Relaxed point defects in Sn3GeO5 (P21)

Each is one defect in a periodic cell, named by the atoms that it adds and removes. Nearby atoms may have rearranged, and its site needn't be the most stable one. Unless it was free, the lattice is the bulk crystal's, which may come from another functional.

One interstitial Cl atom (ClGe8O40Sn24, charge -1), loosely relaxed in r2SCAN:
73
Lattice="0.6586 0 -10.9762 0.3293 -10.0305 -5.4881 -10.4548 0 -5.4776" pbc="T T T"
O -7.822 -9.11 -20.388
Ge -7.148 -9.786 -18.884
O -5.481 -9.278 -18.503
O -2.996 -8.647 -17.57
O -8.138 -9.109 -17.55
O -8.737 -3.395 -17.237
Sn -4.363 -9.893 -16.458
Sn -9.737 -5.076 -16.533
Sn -9.795 -0.015 -16.421
Sn -1.752 -7.38 -16.163
Sn -7.288 -7.497 -16.123
O -5.373 -8.178 -15.688
O 0.062 -8.368 -15.635
O -5.932 -4.234 -15.418
O -8.122 -9.098 -14.889
O -2.727 -8.896 -14.901
O -8.591 -4.289 -14.541
O -3.213 -4.245 -14.473
Ge -6.948 -4.798 -14.056
Ge -1.522 -4.669 -14.103
O -6.844 -6.562 -13.95
O -1.324 -6.433 -14.009
Sn 0.582 -7.553 -13.728
Sn -4.87 -7.504 -13.738
Sn -9.584 -2.588 -13.69
Sn -4.35 -2.578 -13.581
Ge -2.115 -9.751 -13.459
Ge -7.495 -9.794 -13.373
O -7.689 -1.525 -13.385
O -5.845 -9.256 -12.963
O -0.467 -9.273 -12.959
O -0.875 -3.868 -12.654
O -6.279 -4.035 -12.591
O -3.017 -1.095 -12.559
O -8.574 -9.132 -12.1
O -3.083 -9.265 -12.016
O -9.063 -3.479 -11.813
O -3.728 -3.427 -11.698
Sn -7.237 -2.584 -11.236
Sn -1.869 -2.527 -11.164
Sn -10.07 -5.098 -10.942
Sn -4.662 -5.107 -10.924
Sn -10.036 -0.063 -10.918
Sn -2.184 -7.603 -10.751
Sn -7.62 -7.502 -10.633
O -0.336 -8.473 -10.157
O -5.761 -8.326 -10.228
O -0.945 -4.297 -9.981
O -6.324 -4.208 -9.916
O -3.392 -8.838 -9.282
O -3.568 -4.299 -9.013
O -8.948 -4.206 -8.997
Ge -1.941 -4.943 -8.653
O -1.847 -6.704 -8.633
O -7.298 -6.565 -8.529
Ge -7.322 -4.802 -8.539
Sn 0.136 -7.609 -8.255
Sn -5.108 -7.504 -8.317
Sn -4.601 -2.529 -8.203
O -2.673 -1.46 -8.233
Sn -9.939 -2.507 -8.132
O -7.918 -1.531 -7.858
Ge -2.66 -9.642 -7.813
O -0.991 -9.174 -7.318
O -1.202 -4.38 -7.16
O -6.605 -4.048 -7.09
O -3.891 -3.238 -6.306
Sn -1.858 -2.574 -6.209
Sn -7.521 -2.572 -5.764
Sn -4.834 -4.958 -5.5
Sn -5.112 -0.005 -5.427
O -1.191 -4.025 -4.486
Cl -2.27 -1.245 -3.905

One interstitial Cl atom (ClGe8O40Sn24, charge +1), loosely relaxed in r2SCAN:
73
Lattice="0.6586 0 -10.9762 0.3293 -10.0305 -5.4881 -10.4548 0 -5.4776" pbc="T T T"
O -7.836 -9.073 -20.373
Ge -7.154 -9.752 -18.874
O -5.483 -9.306 -18.455
O -8.112 -9.004 -17.551
O -2.905 -8.956 -17.438
O -8.775 -3.375 -17.24
Sn -9.677 -5.09 -16.482
Sn -9.608 -10.007 -16.385
Sn 0.957 -10.013 -16.421
Sn -4.465 -5.14 -16.365
Sn -7.16 -7.499 -16.131
Sn -1.89 -7.508 -16.02
O -5.34 -8.404 -15.591
O 0.019 -8.322 -15.64
O -6.032 -4.132 -15.339
O -8.115 -9.028 -14.866
O -2.697 -9.2 -14.805
O -3.269 -4.179 -14.571
O -8.674 -4.307 -14.497
Ge -1.617 -4.678 -14.115
O -6.796 -6.559 -13.96
O -1.386 -6.429 -13.99
Ge -7.026 -4.803 -14.001
Sn -4.822 -7.562 -13.688
Sn 0.56 -7.542 -13.706
Sn -9.674 -2.548 -13.73
Sn -4.341 -2.506 -13.634
Ge -7.525 -9.76 -13.35
Ge -2.084 -9.876 -13.269
O -7.749 -1.489 -13.342
O -2.541 -1.383 -13.096
O -0.455 -9.265 -12.875
O -5.884 -9.241 -12.874
O -0.894 -3.851 -12.729
O -6.443 -4.061 -12.49
O -8.586 -9.096 -12.064
O -3.18 -9.162 -12.034
O -9.198 -3.352 -11.797
O -3.755 -3.448 -11.807
Sn -7.341 -2.461 -11.299
Sn -1.913 -2.545 -11.255
Sn -4.782 -5.083 -11.042
Sn -9.989 -5.064 -10.934
Sn -4.676 -0.029 -10.847
Sn -2.19 -7.599 -10.668
Sn -7.601 -7.511 -10.635
O -5.737 -8.335 -10.173
O -0.298 -8.417 -10.137
O -0.963 -4.299 -10.065
O -6.233 -4.08 -9.766
O -3.259 -8.949 -9.253
O -3.616 -4.335 -9.078
O -8.983 -4.223 -9.027
Ge -1.972 -4.914 -8.741
O -1.817 -6.656 -8.556
O -7.226 -6.543 -8.516
Ge -7.353 -4.788 -8.533
Sn -5.144 -7.559 -8.26
Sn -4.873 -2.74 -8.282
Sn 0.184 -7.574 -8.238
Sn -9.995 -2.498 -8.122
O -7.983 -1.498 -7.86
Ge -2.572 -9.673 -7.77
O -2.509 -1.632 -7.706
O -0.882 -9.25 -7.392
O -1.218 -4.2 -7.281
O -6.656 -3.981 -7.09
O -4.159 -3.511 -6.343
Sn -2.28 -2.964 -6.143
Sn -7.602 -2.494 -5.729
Sn -5.145 -0.006 -5.453
Cl -2.136 -1.169 -4.684
O -1.367 -4.086 -4.631

One interstitial Cl atom (ClGe8O40Sn24, atomic moments summing to 0.8 μB), loosely relaxed in r2SCAN:
73
Lattice="0.6586 0 -10.9762 0.3293 -10.0305 -5.4881 -10.4548 0 -5.4776" pbc="T T T"
O -7.844 -9.102 -20.38
Ge -7.175 -9.795 -18.879
O -5.503 -9.319 -18.471
O -8.156 -9.075 -17.56
O -2.931 -8.868 -17.483
O -8.765 -3.377 -17.24
Sn -9.735 -5.073 -16.518
Sn -4.385 -9.992 -16.397
Sn -4.287 -5.042 -16.397
Sn -7.256 -7.512 -16.145
Sn -1.838 -7.457 -16.1
O -5.389 -8.334 -15.651
O 0.009 -8.379 -15.642
O -5.987 -4.178 -15.379
O -8.162 -9.066 -14.88
O -2.758 -9.043 -14.847
O -8.645 -4.298 -14.523
O -3.249 -4.205 -14.493
Ge -1.578 -4.676 -14.085
O -6.847 -6.57 -13.983
O -1.377 -6.437 -13.989
Ge -7.002 -4.807 -14.038
Sn -4.869 -7.529 -13.733
Sn 0.551 -7.55 -13.732
Sn -9.659 -2.603 -13.653
Sn -4.354 -2.539 -13.605
Ge -7.534 -9.779 -13.371
O -7.751 -1.531 -13.365
Ge -2.144 -9.78 -13.346
O -0.495 -9.261 -12.909
O -5.889 -9.244 -12.931
O -2.66 -1.329 -12.927
O -0.912 -3.863 -12.653
O -6.36 -4.075 -12.544
O -8.594 -9.119 -12.08
O -3.197 -9.13 -12.04
O -9.095 -3.489 -11.78
O -3.774 -3.431 -11.742
Sn -7.28 -2.549 -11.252
Sn -1.933 -2.54 -11.176
Sn -4.758 -5.095 -10.995
Sn -10.011 -5.12 -10.868
Sn -10.043 -0.028 -10.939
Sn 0.64 -0.019 -10.94
Sn -2.203 -7.57 -10.713
Sn -7.618 -7.514 -10.632
O -0.321 -8.421 -10.181
O -5.765 -8.341 -10.189
O -0.975 -4.314 -10.012
O -6.299 -4.133 -9.855
O -3.369 -8.883 -9.246
O -3.597 -4.331 -9.024
O -8.962 -4.207 -8.98
Ge -1.97 -4.975 -8.694
O -1.852 -6.73 -8.609
O -7.263 -6.545 -8.527
Ge -7.322 -4.783 -8.523
Sn -5.139 -7.557 -8.282
Sn 0.171 -7.603 -8.272
Sn -4.673 -2.632 -8.174
Sn -9.982 -2.489 -8.125
O -7.977 -1.516 -7.871
O -2.655 -1.523 -7.861
Ge -2.608 -9.662 -7.807
O -0.915 -9.253 -7.412
O -1.19 -4.427 -7.205
O -6.598 -4.007 -7.079
O -3.924 -3.39 -6.295
Sn -1.958 -2.801 -6.195
Sn -7.569 -2.537 -5.736
Sn -5.15 -0.005 -5.462
O -1.268 -4.068 -4.521
Cl -2.296 -1.118 -4.478

One interstitial Li atom (Ge8LiO40Sn24, charge +1), loosely relaxed in r2SCAN:
73
Lattice="0.6586 0 -10.9762 0.3293 -10.0305 -5.4881 -10.4548 0 -5.4776" pbc="T T T"
O -7.863 -9.071 -20.367
Ge -7.181 -9.79 -18.886
O -5.525 -9.28 -18.468
O -2.832 -9.051 -17.571
O -8.18 -9.132 -17.544
O -8.717 -3.35 -17.175
Sn -9.79 -10.008 -16.453
Sn -4.395 -9.99 -16.454
Sn -9.783 -0.005 -16.437
Sn -7.28 -7.521 -16.157
Sn -1.82 -7.482 -16.177
O 0.041 -8.351 -15.698
O -5.385 -8.323 -15.706
O -5.995 -4.171 -15.357
O -8.159 -9.074 -14.882
O -2.761 -9.006 -14.919
O -8.657 -4.257 -14.462
O -3.257 -4.23 -14.471
O -1.395 -6.515 -14.053
O -6.84 -6.564 -13.991
Ge -7.019 -4.803 -14.013
Ge -1.604 -4.761 -14.01
Sn -4.835 -7.511 -13.798
Sn 0.587 -7.547 -13.786
Sn -9.646 -2.519 -13.668
Sn -4.31 -2.532 -13.64
Ge -7.472 -9.759 -13.392
Ge -2.117 -9.741 -13.435
O -7.685 -1.531 -13.405
O -0.453 -9.263 -12.981
O -5.819 -9.241 -12.973
O -6.357 -4.051 -12.54
O -1.005 -4.009 -12.505
O -8.488 -9.146 -12.05
O -3.1 -9.085 -12.082
O -9.168 -3.328 -11.744
O -3.768 -3.336 -11.741
Sn -7.271 -2.527 -11.272
Sn -1.901 -2.51 -11.188
Sn -4.716 -9.982 -10.982
Sn -4.72 -5.054 -11.016
Sn 0.65 -5 -10.986
Sn -7.625 -7.521 -10.679
Sn -2.166 -7.484 -10.723
O -5.737 -8.335 -10.216
O -0.296 -8.328 -10.215
O -0.947 -4.064 -9.859
O -6.282 -4.134 -9.85
O -3.119 -8.982 -9.431
O -3.628 -4.285 -9.032
O -8.934 -4.209 -8.952
O -1.754 -6.534 -8.564
Ge -1.977 -4.78 -8.571
O -7.189 -6.561 -8.506
Ge -7.307 -4.8 -8.526
Sn -5.194 -7.54 -8.299
Sn 0.216 -7.522 -8.291
Sn -4.819 -2.619 -8.281
Sn -9.771 -2.489 -8.063
O -2.665 -1.48 -7.992
Ge -2.486 -9.683 -7.921
O -7.899 -1.509 -7.9
O -0.813 -9.236 -7.491
O -6.609 -4.017 -7.081
O -1.388 -4.05 -7.053
O -4.161 -3.312 -6.339
Sn -2.319 -2.413 -6.087
Sn -7.49 -2.555 -5.649
Sn -4.988 -5.033 -5.473
Sn 0.254 -4.938 -5.443
O -1.258 -3.94 -4.282
Li -1.633 -2.095 -3.602
O -2.955 -1.432 -2.509

One interstitial Li atom (Ge8LiO40Sn24, charge -1), loosely relaxed in r2SCAN:
73
Lattice="0.6586 0 -10.9762 0.3293 -10.0305 -5.4881 -10.4548 0 -5.4776" pbc="T T T"
Sn -9.336 -10.01 -21.848
O -7.806 -9.037 -20.439
Ge -7.19 -9.782 -18.933
O -5.538 -9.277 -18.51
O -2.817 -9.173 -17.579
O -8.216 -9.103 -17.627
O -9.002 -3.367 -17.06
Sn -9.771 -10 -16.448
Sn -1.853 -7.567 -16.229
Sn -7.239 -7.48 -16.221
O -5.365 -8.335 -15.737
O 0.051 -8.35 -15.707
O -6.082 -4.041 -15.422
O -8.147 -9.02 -14.962
O -2.765 -9.085 -14.904
O -3.221 -4.284 -14.515
O -8.745 -4.3 -14.3
O -1.495 -6.688 -14.105
O -6.828 -6.515 -14.129
Ge -1.6 -4.92 -14.147
Ge -7.04 -4.746 -14.087
Sn -4.853 -7.496 -13.835
Sn 0.538 -7.515 -13.796
Sn -4.181 -2.571 -13.655
Sn -9.717 -2.55 -13.599
Ge -7.504 -9.802 -13.483
O -7.71 -1.515 -13.462
Ge -2.123 -9.7 -13.362
O -5.861 -9.231 -13.018
O -0.455 -9.22 -12.952
O -0.826 -4.324 -12.676
O -6.367 -4.112 -12.56
O -8.495 -9.138 -12.13
O -3.156 -8.971 -12.089
O -3.672 -3.395 -11.752
O -9.149 -3.203 -11.61
Sn -7.136 -2.495 -11.401
Sn -4.738 -10.015 -11.064
Sn 0.509 -5.066 -10.976
Sn -4.688 -5.043 -10.994
Sn -4.732 -0.027 -10.962
Sn -9.982 -5.027 -10.927
Sn -7.519 -7.498 -10.777
Sn -2.172 -7.455 -10.687
Sn -2.133 -2.268 -10.719
O -5.694 -8.365 -10.253
O -0.333 -8.373 -10.203
O -6.244 -4.065 -9.893
O -1.093 -4.051 -9.909
O -3.145 -8.93 -9.433
Li -9.214 -2.473 -9.263
O -8.949 -4.337 -9.121
O -3.679 -4.407 -8.889
O -7.114 -6.566 -8.662
Ge -7.321 -4.801 -8.653
O -1.724 -6.53 -8.534
Ge -1.978 -4.781 -8.51
Sn -5.162 -7.559 -8.327
Sn 0.235 -7.536 -8.291
Sn -4.493 -2.454 -8.324
O -7.999 -1.514 -8.114
Ge -2.477 -9.726 -7.985
O -2.62 -1.416 -7.684
O -0.844 -9.209 -7.5
O -6.811 -4.106 -7.094
O -1.277 -3.956 -7.109
O -4.124 -3.302 -6.323
Sn -7.775 -2.495 -5.994
Sn -2.241 -2.539 -5.707
Sn -5.193 -4.95 -5.634
O -1.261 -4.258 -4.489
O -2.998 -1.442 -2.683
Sn -0.752 -2.286 -1.822

One interstitial Li atom (Ge8LiO40Sn24, atomic moments summing to 0.6 μB), loosely relaxed in r2SCAN:
73
Lattice="0.6586 0 -10.9762 0.3293 -10.0305 -5.4881 -10.4548 0 -5.4776" pbc="T T T"
Sn -9.38 -9.989 -21.857
O -7.817 -9.044 -20.421
Ge -7.184 -9.774 -18.92
O -5.536 -9.267 -18.48
O -8.216 -9.127 -17.602
O -2.826 -9.115 -17.593
O -8.962 -3.388 -17.127
Sn -4.515 -5.014 -16.509
Sn -7.248 -7.501 -16.218
Sn -1.86 -7.523 -16.22
O -5.385 -8.367 -15.706
O 0.034 -8.324 -15.706
O -6.088 -4.041 -15.427
O -2.766 -9.066 -14.924
O -8.189 -8.995 -14.936
O -3.264 -4.281 -14.48
O -8.732 -4.273 -14.333
O -1.484 -6.631 -14.084
O -6.833 -6.517 -14.118
Ge -1.62 -4.867 -14.114
Ge -7.036 -4.752 -14.086
Sn -4.881 -7.526 -13.802
Sn 0.515 -7.537 -13.774
Sn -4.196 -2.537 -13.653
Sn -9.689 -2.527 -13.575
Ge -7.548 -9.792 -13.467
O -7.682 -1.516 -13.455
Ge -2.144 -9.781 -13.412
O -0.483 -9.277 -12.971
O -5.902 -9.246 -12.99
O -0.894 -4.203 -12.635
O -6.34 -4.107 -12.575
O -8.534 -9.128 -12.11
O -3.155 -9.093 -12.101
O -3.704 -3.349 -11.727
O -9.103 -3.194 -11.587
Sn -7.066 -2.477 -11.443
Sn 0.652 -9.998 -10.975
Sn -4.685 -5.028 -10.969
Sn 0.55 -5.069 -10.945
Sn -9.994 -5.002 -10.896
Sn -4.695 -0.004 -10.94
Sn -7.544 -7.514 -10.755
Sn -2.072 -2.304 -10.837
Sn -2.21 -7.508 -10.715
O -5.701 -8.375 -10.243
O -0.344 -8.353 -10.223
O -6.255 -4.076 -9.884
O -1.038 -4.017 -9.91
Li -9.042 -2.463 -9.465
O -3.142 -9.006 -9.441
O -8.964 -4.315 -9.077
O -3.626 -4.24 -8.972
O -7.134 -6.57 -8.63
O -1.766 -6.498 -8.577
Ge -7.334 -4.806 -8.635
Ge -1.969 -4.743 -8.536
Sn -5.171 -7.558 -8.327
Sn 0.209 -7.525 -8.305
Sn -4.668 -2.53 -8.16
O -8.079 -1.501 -8.1
Ge -2.476 -9.736 -7.962
O -2.663 -1.514 -7.903
O -0.834 -9.223 -7.504
O -6.741 -4.083 -7.111
O -1.266 -3.984 -7.096
O -4.112 -3.381 -6.276
Sn -7.732 -2.505 -5.982
Sn -2.227 -2.549 -5.779
Sn -5.089 -0.013 -5.55
O -1.284 -4.166 -4.451
O -2.951 -1.477 -2.516
Sn -0.512 -2.338 -2.024

One interstitial Al atom (AlGe8O40Sn24, charge +3), loosely relaxed in r2SCAN:
73
Lattice="0.6586 0 -10.9762 0.3293 -10.0305 -5.4881 -10.4548 0 -5.4776" pbc="T T T"
O -7.845 -8.851 -20.366
Sn -8.737 -7.203 -19.086
Ge -7.141 -9.802 -18.974
O -5.521 -9.285 -18.444
O -8.239 -8.938 -17.786
O -2.842 -8.917 -17.628
O -8.868 -3.31 -17.194
Sn -4.299 -9.977 -16.41
Sn -4.357 -5.063 -16.303
Sn -7.126 -7.464 -16.027
O -0.117 -8.196 -15.807
O -5.318 -8.387 -15.564
O -6.008 -4.091 -15.349
O -8.157 -9.067 -14.955
O -2.654 -9.083 -14.711
O -8.674 -4.275 -14.456
Al -1.145 -8.094 -14.395
O -3.286 -4.261 -14.412
O -6.785 -6.528 -14.011
Ge -7.011 -4.752 -14.014
Ge -1.632 -4.791 -13.975
O -1.567 -6.532 -13.813
Sn -4.793 -7.58 -13.66
Sn -4.327 -2.556 -13.584
Sn -9.69 -2.548 -13.64
O -7.711 -1.503 -13.477
Ge -7.555 -9.818 -13.443
O -2.314 -1.487 -13.33
O -0.657 -9.256 -13.085
O -5.968 -9.24 -12.859
O -6.325 -4.033 -12.538
O -0.94 -4.005 -12.534
O -8.618 -9.057 -12.17
O -3.204 -9.33 -11.968
O -3.75 -3.358 -11.683
O -9.109 -3.313 -11.717
Sn -7.22 -2.501 -11.269
Sn -1.887 -2.505 -11.211
Sn -7.456 -7.561 -11.023
Sn 0.625 -5.005 -10.991
Sn -10.05 -4.998 -10.939
Sn -4.716 -5.035 -10.915
Sn -2.283 -7.662 -10.762
O -0.411 -8.512 -10.26
O -5.777 -8.499 -10.201
O -0.994 -4.175 -9.884
O -6.37 -4.121 -9.862
O -3.259 -9.048 -9.362
O -3.651 -4.332 -8.921
O -9.057 -4.197 -8.945
Sn 0.347 -7.575 -8.526
Ge -1.966 -4.754 -8.509
Ge -7.388 -4.672 -8.508
Sn -5.167 -7.627 -8.372
O -7.42 -6.469 -8.424
O -1.786 -6.543 -8.367
Sn -4.714 -2.664 -8.062
Sn -10.078 -2.487 -8.116
Ge -2.512 -9.777 -7.927
O -2.637 -1.787 -7.909
O -8.078 -1.535 -7.917
Ge -2.587 -0.062 -7.783
O -0.958 -9.003 -7.416
O -1.244 -4.071 -7.029
O -6.674 -3.991 -7.038
Sn -2.257 -7.162 -6.246
O -4.066 -3.445 -6.18
Sn -2.192 -2.621 -5.698
Sn -7.637 -2.514 -5.727
Sn 0.339 0.001 -5.686
Sn 0.238 -9.912 -5.499
Sn -5.173 -0.187 -5.417
O -1.302 -4.229 -4.387

One interstitial Al atom (AlGe8O40Sn24, charge +1), loosely relaxed in r2SCAN:
73
Lattice="0.6586 0 -10.9762 0.3293 -10.0305 -5.4881 -10.4548 0 -5.4776" pbc="T T T"
O -7.834 -8.77 -20.345
Ge -7.106 -9.749 -18.988
Sn -8.8 -7.23 -18.873
O -5.44 -9.336 -18.586
O -8.037 -8.868 -17.692
O -2.604 -9.004 -17.55
O -8.956 -3.292 -17.15
Sn -9.76 -5.05 -16.376
Sn -4.56 -5.096 -16.307
Sn -6.943 -7.558 -15.986
O -5.111 -8.483 -15.41
O -6.094 -4.038 -15.283
O -8.104 -8.982 -14.846
O -2.373 -9.291 -14.6
Al -1.085 -8.066 -14.541
O -3.332 -4.23 -14.455
O -8.73 -4.275 -14.396
O -1.754 -6.58 -13.957
Ge -7.06 -4.764 -13.957
Ge -1.704 -4.834 -14.019
O -6.796 -6.522 -13.947
Sn -9.725 -2.51 -13.604
Sn -4.345 -2.523 -13.593
Sn -4.745 -7.598 -13.479
O -7.768 -1.449 -13.489
Ge -7.573 -9.792 -13.356
O 0.11 -8.631 -13.401
O -2.35 -1.557 -13.328
O -5.968 -9.283 -12.786
O -0.982 -4.121 -12.559
O -6.406 -4.016 -12.483
O -3.353 -9.185 -12.064
O -8.631 -9.011 -12.105
O -3.772 -3.384 -11.706
O -9.138 -3.248 -11.694
Sn 0.381 -9.976 -11.622
Sn -7.25 -2.405 -11.274
Sn -1.871 -2.614 -11.247
Sn -7.493 -7.464 -10.881
Sn -10.005 -4.997 -10.92
Sn -4.794 -5.02 -10.933
Sn -2.383 -7.652 -10.725
Sn -4.206 -0.014 -10.578
O -0.455 -8.461 -10.442
O -5.695 -8.354 -10.225
O -1.043 -4.305 -9.909
O -6.373 -4.026 -9.842
O -3.171 -9.149 -9.383
O -9.026 -4.191 -8.981
O -3.701 -4.359 -8.945
Sn 0.406 -7.731 -8.635
O -7.159 -6.475 -8.566
Ge -2.023 -4.794 -8.509
Ge -7.371 -4.698 -8.526
Sn -5.218 -7.585 -8.317
O -1.846 -6.58 -8.249
Sn -4.78 -2.654 -8.069
Sn -10.118 -2.528 -8.134
Ge -2.415 -9.852 -7.946
O -2.872 -1.843 -7.906
O -8.165 -1.506 -7.861
O -0.711 -9.371 -7.676
Ge -2.358 -0.176 -7.484
O -1.294 -4.068 -7.054
O -6.851 -4.09 -6.949
Sn -2.57 -6.98 -6.263
O -4.188 -3.553 -6.214
Sn -2.326 -2.718 -5.708
Sn -7.711 -2.493 -5.717
Sn 0.125 -9.784 -5.587
Sn -5.177 -0.114 -5.399
O -0.949 -7.981 -5.152
O -1.339 -4.307 -4.419

One interstitial Al atom (AlGe8O40Sn24, charge +2, atomic moments summing to 0.8 μB), loosely relaxed in r2SCAN:
73
Lattice="0.6586 0 -10.9762 0.3293 -10.0305 -5.4881 -10.4548 0 -5.4776" pbc="T T T"
O -7.875 -8.808 -20.31
Ge -7.126 -9.793 -18.969
Sn -8.856 -7.291 -18.916
O -5.494 -9.308 -18.513
O -8.14 -8.951 -17.688
O -2.638 -8.962 -17.585
O -8.923 -3.277 -17.135
Sn -9.761 -5.031 -16.392
Sn -4.533 -5.059 -16.317
Sn -3.963 -10.013 -16.162
Sn -6.976 -7.552 -16.002
O -5.136 -8.436 -15.451
O -6.11 -4.047 -15.294
O -8.099 -9.015 -14.859
O -2.412 -9.267 -14.667
Al -1.125 -8.036 -14.555
O -3.34 -4.2 -14.457
O -8.744 -4.315 -14.378
O -6.769 -6.536 -13.974
O -1.751 -6.536 -13.987
Ge -7.061 -4.773 -13.961
Ge -1.706 -4.79 -14.028
Sn -9.744 -2.543 -13.609
Sn -4.348 -2.504 -13.583
Sn -4.775 -7.572 -13.521
O -7.76 -1.492 -13.457
Ge -7.535 -9.815 -13.368
O -0.12 -8.748 -13.296
O -2.369 -1.526 -13.348
O -5.923 -9.289 -12.813
O -0.974 -4.084 -12.57
O -6.422 -4.058 -12.468
O -3.164 -9.227 -12.055
O -8.6 -9.062 -12.099
O -3.78 -3.377 -11.7
O -9.16 -3.229 -11.669
Sn 0.469 -9.976 -11.473
Sn -7.243 -2.441 -11.268
Sn -1.88 -2.592 -11.245
Sn -7.518 -7.518 -10.886
Sn -10.019 -4.985 -10.911
Sn -4.786 -5.031 -10.929
Sn -2.306 -7.63 -10.74
O -0.39 -8.437 -10.386
O -5.734 -8.415 -10.207
O -1.029 -4.272 -9.916
O -6.374 -4.078 -9.814
O -3.167 -9.1 -9.398
O -3.683 -4.365 -8.939
O -9.05 -4.221 -8.931
Sn 0.42 -7.7 -8.563
O -7.277 -6.507 -8.475
Ge -2.001 -4.778 -8.515
Ge -7.388 -4.718 -8.494
Sn -5.256 -7.585 -8.321
O -1.813 -6.566 -8.264
Sn -4.764 -2.666 -8.092
Sn -10.098 -2.519 -8.115
Ge -2.428 -9.822 -7.96
O -2.797 -1.83 -7.978
O -8.117 -1.529 -7.872
O -0.728 -9.342 -7.654
Ge -2.338 -0.157 -7.629
O -1.267 -4.044 -7.065
O -6.787 -4.051 -6.966
Sn -2.538 -6.966 -6.273
O -4.154 -3.512 -6.219
Sn -2.295 -2.676 -5.713
Sn -7.677 -2.476 -5.711
Sn 0.103 -9.825 -5.605
Sn -5.105 -0.118 -5.407
O -0.923 -7.998 -5.125
O -1.345 -4.25 -4.429

One interstitial Na atom (Ge8NaO40Sn24, charge +1), loosely relaxed in r2SCAN:
73
Lattice="0.6586 0 -10.9762 0.3293 -10.0305 -5.4881 -10.4548 0 -5.4776" pbc="T T T"
O -7.828 -9.092 -20.448
Ge -7.146 -9.784 -18.952
O -5.506 -9.271 -18.497
O -8.155 -9.033 -17.658
O -2.986 -8.876 -17.458
O -8.729 -3.433 -17.211
Sn -4.446 -9.971 -16.374
Sn -9.784 -0.011 -16.398
Sn -7.268 -7.494 -16.103
Sn -1.834 -7.416 -16.058
O -5.384 -8.29 -15.652
O 0.031 -8.349 -15.664
O -6.004 -4.204 -15.379
O -8.096 -9.151 -14.96
O -2.76 -9.007 -14.85
O -8.659 -4.287 -14.486
O -3.223 -4.19 -14.491
O -6.848 -6.576 -13.97
O -1.386 -6.465 -13.993
Ge -7.015 -4.808 -14.02
Ge -1.567 -4.693 -14.033
Sn 0.6 -7.501 -13.779
Sn -4.86 -7.537 -13.719
Sn -9.648 -2.551 -13.683
Sn -4.308 -2.517 -13.643
Ge -7.498 -9.829 -13.425
Ge -2.103 -9.791 -13.396
O -7.694 -1.516 -13.415
O -2.442 -1.339 -13.299
O -5.858 -9.289 -12.954
O -0.445 -9.241 -12.97
O -6.354 -4.07 -12.545
O -0.949 -3.958 -12.532
O -8.567 -9.161 -12.142
O -3.09 -9.178 -12.022
O -9.134 -3.385 -11.782
O -3.76 -3.326 -11.743
Sn -7.262 -2.549 -11.281
Sn -1.896 -2.488 -11.203
Sn -9.988 -0.015 -11.173
Sn 0.635 -5.052 -10.979
Sn -4.689 -5.036 -11
Sn -7.611 -7.538 -10.759
Sn -2.157 -7.587 -10.714
O -5.736 -8.347 -10.246
O -0.364 -8.602 -10.145
O -6.273 -4.13 -9.866
O -0.932 -4.106 -9.873
O -3.165 -9.019 -9.367
O -3.596 -4.294 -9.029
O -8.938 -4.248 -8.99
O -7.214 -6.568 -8.571
O -1.758 -6.576 -8.557
Ge -7.301 -4.801 -8.552
Ge -1.952 -4.816 -8.581
Sn 0.181 -7.609 -8.293
Sn -5.229 -7.499 -8.336
Sn -4.716 -2.609 -8.244
Sn -9.845 -2.583 -8.092
O -2.623 -1.526 -7.964
O -7.927 -1.573 -7.901
Ge -2.667 -9.583 -7.753
O -0.939 -9.245 -7.424
O -6.608 -4.062 -7.084
O -1.334 -4.098 -7.069
O -4.108 -3.373 -6.327
Sn -2.251 -2.532 -5.978
Sn -7.518 -2.59 -5.704
Sn -4.996 -5.065 -5.476
Sn 0.302 -5.011 -5.505
Sn -5.089 -0.006 -5.475
O -1.207 -4.022 -4.372
Na -1.411 -0.883 -3.763

One interstitial Na atom (Ge8NaO40Sn24, charge -1), loosely relaxed in r2SCAN:
73
Lattice="0.6586 0 -10.9762 0.3293 -10.0305 -5.4881 -10.4548 0 -5.4776" pbc="T T T"
O -7.893 -9.347 -20.415
Ge -7.182 -9.832 -18.881
O -5.489 -9.349 -18.625
O -2.748 -9.125 -17.772
O -8.139 -9.038 -17.598
O -8.691 -3.445 -17.212
Sn -4.332 -10.006 -16.63
Sn -1.69 -7.59 -16.342
Sn -9.539 -5.068 -16.219
Sn -7.015 -7.473 -16.116
O -5.176 -8.296 -16
O -5.927 -4.036 -15.425
O -2.62 -9.094 -15.094
O -7.923 -9.157 -14.997
O -3.31 -4.212 -14.561
O -8.537 -4.204 -14.415
O -1.595 -6.485 -14.18
Ge -1.641 -4.705 -14.186
O -6.552 -6.472 -14.073
Ge -6.853 -4.737 -14.058
Na -4.421 -7.698 -13.956
Sn -4.296 -2.496 -13.66
Sn -9.573 -2.434 -13.675
Ge -2.087 -9.75 -13.532
Ge -7.435 -9.849 -13.434
O -7.639 -1.569 -13.276
O -0.43 -9.339 -13.083
Sn 0.036 -7.255 -12.9
O -5.936 -9.118 -12.832
O -0.892 -4.019 -12.73
O -6.252 -3.973 -12.572
O -8.552 -9.071 -12.262
O -3.153 -8.927 -12.325
O -3.654 -3.419 -11.823
O -9.161 -3.332 -11.78
Sn -6.912 -7.325 -11.619
Sn -1.779 -2.556 -11.401
Sn -7.246 -2.588 -11.203
Sn -4.616 -9.957 -11.114
Sn -4.608 -5.104 -11.028
Sn -9.866 -0.021 -10.852
Sn -2.11 -7.46 -10.764
O -5.596 -8.335 -10.287
O -0.157 -8.401 -10.199
O -0.894 -4.122 -9.994
O -6.251 -4.262 -9.904
O -2.943 -9.141 -9.633
Sn -9.185 -7.313 -9.598
O -3.577 -4.264 -9.055
O -8.894 -4.278 -8.952
Ge -1.912 -4.766 -8.669
O -1.674 -6.523 -8.601
Ge -7.254 -4.783 -8.509
Sn -5.208 -7.556 -8.359
Sn 0.29 -7.579 -8.317
O -7.158 -6.547 -8.328
Sn -4.599 -2.517 -8.256
Ge -2.393 -9.837 -8.093
Sn -9.974 -2.664 -8.142
O -2.65 -1.48 -7.971
O -7.925 -1.576 -7.919
O -0.744 -9.35 -7.644
O -1.298 -3.967 -7.191
O -6.547 -3.96 -7.086
O -4.022 -3.274 -6.338
Sn -2.192 -2.371 -5.882
Sn 0.14 -4.987 -5.834
Sn -7.534 -2.453 -5.794
Sn -10.368 -0.118 -5.684
Sn -4.996 -4.964 -5.576
O -0.457 -8.421 -5.035
O -1.284 -4.068 -4.54
O -2.926 -1.568 -2.576
